Relaxed structures from a DFT study of cyclo[CCHCHCHCHCH] adsorbed on Pt(111)

They can include metastable forms and reference structures, such as a clean host or a free molecule. Learned potentials proposed many of the starting structures, and made any amorphous part.

A slab (C6H5Pt76), relaxed in rev-vdW-DF2 with the first 38 atoms held:
87
Lattice="12.1874 0 0 -6.0937 10.5546 0 0 0 22.5" pbc="T T F"
Pt 0 0 6
Pt 4.811 0.555 6
Pt 9.622 1.111 6
Pt 2.245 1.667 6
Pt 7.056 2.222 6
Pt -0.321 2.777 6
Pt 4.49 3.333 6
Pt 9.301 3.889 6
Pt 1.924 4.444 6
Pt 6.735 5 6
Pt -0.641 5.555 6
Pt 4.169 6.111 6
Pt -3.207 6.666 6
Pt 1.604 7.222 6
Pt 6.414 7.777 6
Pt -0.962 8.333 6
Pt 3.849 8.888 6
Pt -3.528 9.444 6
Pt 1.283 9.999 6
Pt 3.207 0.37 8.283
Pt 8.018 0.926 8.283
Pt 0.641 1.481 8.283
Pt 5.452 2.037 8.283
Pt 10.263 2.592 8.283
Pt 2.886 3.148 8.283
Pt 7.697 3.703 8.283
Pt 0.321 4.259 8.283
Pt 5.132 4.814 8.283
Pt -2.245 5.37 8.283
Pt 2.566 5.925 8.283
Pt 7.377 6.481 8.283
Pt 0 7.036 8.283
Pt 4.811 7.592 8.283
Pt -2.566 8.147 8.283
Pt 2.245 8.703 8.283
Pt -5.132 9.258 8.283
Pt -0.321 9.814 8.283
Pt 4.49 10.369 8.283
Pt 6.419 0.732 10.533
Pt 11.229 1.289 10.532
Pt 3.845 1.847 10.529
Pt 8.659 2.404 10.528
Pt 1.278 2.958 10.532
Pt 6.098 3.516 10.536
Pt -1.286 4.07 10.532
Pt 3.526 4.627 10.536
Pt 0.965 5.744 10.53
Pt 5.769 6.291 10.533
Pt 3.193 7.409 10.536
Pt 5.444 9.072 10.535
Pt 2.873 10.172 10.537
Pt 1.617 0.155 10.569
Pt 8.35 5.208 10.569
Pt -1.605 6.862 10.575
Pt -4.164 7.959 10.577
Pt 0.598 8.511 10.612
Pt -1.924 9.613 10.576
Pt 12.153 0.015 12.843
Pt 4.84 0.613 12.793
Pt 9.626 1.106 12.829
Pt 2.241 1.722 12.828
Pt 7.066 2.228 12.834
Pt -0.317 2.766 12.838
Pt 4.487 3.353 12.832
Pt 9.308 3.837 12.827
Pt 1.935 4.452 12.837
Pt 6.706 4.984 12.838
Pt -0.598 5.513 12.792
Pt 4.162 6.113 12.834
Pt 6.369 7.775 12.812
Pt 3.842 8.896 12.844
Pt -3.236 6.567 12.897
Pt 1.639 7.214 12.855
Pt -3.584 9.536 12.897
Pt 1.315 10.019 12.856
Pt -0.865 8.348 13.002
C -2.149 8.196 14.527
C -2.595 6.897 14.994
C -2.888 9.356 14.992
H -1.857 6.09 15.078
H -2.357 10.311 15.08
C -3.81 6.785 15.73
C -4.096 9.18 15.726
C 7.607 7.908 16.031
H 8.067 5.793 16.066
H -4.631 10.071 16.06
H 6.657 7.795 16.554

A slab (C6H5Pt76), relaxed in rev-vdW-DF2 with the first 38 atoms held:
87
Lattice="12.1874 0 0 -6.0937 10.5546 0 0 0 22.5" pbc="T T F"
Pt 0 0 6
Pt 4.811 0.555 6
Pt 9.622 1.111 6
Pt 2.245 1.667 6
Pt 7.056 2.222 6
Pt -0.321 2.777 6
Pt 4.49 3.333 6
Pt 9.301 3.889 6
Pt 1.924 4.444 6
Pt 6.735 5 6
Pt -0.641 5.555 6
Pt 4.169 6.111 6
Pt -3.207 6.666 6
Pt 1.604 7.222 6
Pt 6.414 7.777 6
Pt -0.962 8.333 6
Pt 3.849 8.888 6
Pt -3.528 9.444 6
Pt 1.283 9.999 6
Pt 3.207 0.37 8.283
Pt 8.018 0.926 8.283
Pt 0.641 1.481 8.283
Pt 5.452 2.037 8.283
Pt 10.263 2.592 8.283
Pt 2.886 3.148 8.283
Pt 7.697 3.703 8.283
Pt 0.321 4.259 8.283
Pt 5.132 4.814 8.283
Pt -2.245 5.37 8.283
Pt 2.566 5.925 8.283
Pt 7.377 6.481 8.283
Pt 0 7.036 8.283
Pt 4.811 7.592 8.283
Pt -2.566 8.147 8.283
Pt 2.245 8.703 8.283
Pt -5.132 9.258 8.283
Pt -0.321 9.814 8.283
Pt 4.49 10.369 8.283
Pt 1.602 0.181 10.527
Pt 6.414 0.728 10.518
Pt 11.222 1.303 10.521
Pt 3.852 1.845 10.52
Pt 8.657 2.407 10.53
Pt 1.291 2.971 10.531
Pt -1.284 4.085 10.526
Pt 0.956 5.743 10.534
Pt 0.64 8.495 10.529
Pt -1.922 9.608 10.527
Pt 2.891 10.177 10.516
Pt 6.105 3.534 10.565
Pt 3.545 4.652 10.57
Pt 8.318 5.196 10.604
Pt 5.784 6.294 10.595
Pt -1.657 6.84 10.613
Pt 3.224 7.383 10.575
Pt -4.186 7.94 10.605
Pt 5.466 9.053 10.566
Pt -0.005 0.104 12.821
Pt 4.83 0.539 12.826
Pt 9.633 1.115 12.837
Pt 2.237 1.684 12.826
Pt 7.07 2.121 12.82
Pt -0.305 2.802 12.832
Pt 4.438 3.256 12.808
Pt 9.361 3.846 12.793
Pt 1.934 4.448 12.835
Pt 3.782 8.948 12.817
Pt -3.483 9.505 12.791
Pt 1.292 9.982 12.823
Pt 6.712 4.82 12.924
Pt -0.567 5.544 12.856
Pt 1.616 7.223 12.851
Pt 6.346 7.946 12.922
Pt -0.904 8.356 12.852
Pt 4.181 6.109 12.973
Pt -3.027 6.685 13.036
C 7.898 6.538 14.536
C 7.373 5.233 14.912
C 7.087 7.689 14.909
C 5.955 5.062 15.025
C 5.028 6.205 14.958
C 5.668 7.53 15.024
H 8.06 4.45 15.246
H -4.611 8.608 15.243
H 5.567 4.116 15.411
H 5.074 8.362 15.411
H 4.118 6.099 15.562

A slab (C6H5Pt76), relaxed in rev-vdW-DF2 with the first 38 atoms held:
87
Lattice="12.1874 0 0 -6.0937 10.5546 0 0 0 22.5" pbc="T T F"
Pt 0 0 6
Pt 4.811 0.555 6
Pt 9.622 1.111 6
Pt 2.245 1.667 6
Pt 7.056 2.222 6
Pt -0.321 2.777 6
Pt 4.49 3.333 6
Pt 9.301 3.889 6
Pt 1.924 4.444 6
Pt 6.735 5 6
Pt -0.641 5.555 6
Pt 4.169 6.111 6
Pt -3.207 6.666 6
Pt 1.604 7.222 6
Pt 6.414 7.777 6
Pt -0.962 8.333 6
Pt 3.849 8.888 6
Pt -3.528 9.444 6
Pt 1.283 9.999 6
Pt 3.207 0.37 8.283
Pt 8.018 0.926 8.283
Pt 0.641 1.481 8.283
Pt 5.452 2.037 8.283
Pt 10.263 2.592 8.283
Pt 2.886 3.148 8.283
Pt 7.697 3.703 8.283
Pt 0.321 4.259 8.283
Pt 5.132 4.814 8.283
Pt -2.245 5.37 8.283
Pt 2.566 5.925 8.283
Pt 7.377 6.481 8.283
Pt 0 7.036 8.283
Pt 4.811 7.592 8.283
Pt -2.566 8.147 8.283
Pt 2.245 8.703 8.283
Pt -5.132 9.258 8.283
Pt -0.321 9.814 8.283
Pt 4.49 10.369 8.283
Pt 1.615 0.178 10.536
Pt 6.413 0.713 10.524
Pt 11.232 1.294 10.528
Pt 3.866 1.85 10.531
Pt 8.664 2.39 10.53
Pt 1.311 2.966 10.54
Pt -1.26 4.068 10.527
Pt 0.96 5.731 10.544
Pt 0.629 8.477 10.544
Pt 5.458 9.063 10.523
Pt -1.919 9.606 10.539
Pt 2.883 10.161 10.521
Pt 6.124 3.525 10.573
Pt 3.56 4.654 10.602
Pt 8.359 5.187 10.558
Pt 5.786 6.271 10.584
Pt -1.651 6.828 10.631
Pt 3.221 7.374 10.573
Pt -4.16 7.943 10.559
Pt 0.016 0.037 12.822
Pt 4.824 0.513 12.835
Pt 9.646 1.074 12.831
Pt 2.267 1.666 12.832
Pt 7.081 2.085 12.821
Pt -0.28 2.763 12.835
Pt 4.497 3.281 12.841
Pt 9.395 3.808 12.783
Pt 1.951 4.435 12.847
Pt 6.383 7.881 12.782
Pt 3.83 8.903 12.809
Pt -3.499 9.455 12.824
Pt 1.292 9.939 12.827
Pt 6.799 4.801 12.88
Pt -0.608 5.529 12.863
Pt 1.612 7.197 12.854
Pt -0.967 8.296 12.864
Pt 4.225 6.119 13.045
Pt -3.221 6.634 13.091
C 7.516 6.162 14.459
C 6.462 7.166 14.729
C 7.35 4.852 15.041
C 5.099 6.623 15.029
H 8.22 4.203 15.171
H 6.769 8.032 15.335
H 4.391 7.376 15.394
C 6.13 4.51 15.731
C 5.025 5.329 15.667
H 4.078 5.018 16.112
H 6.079 3.546 16.241
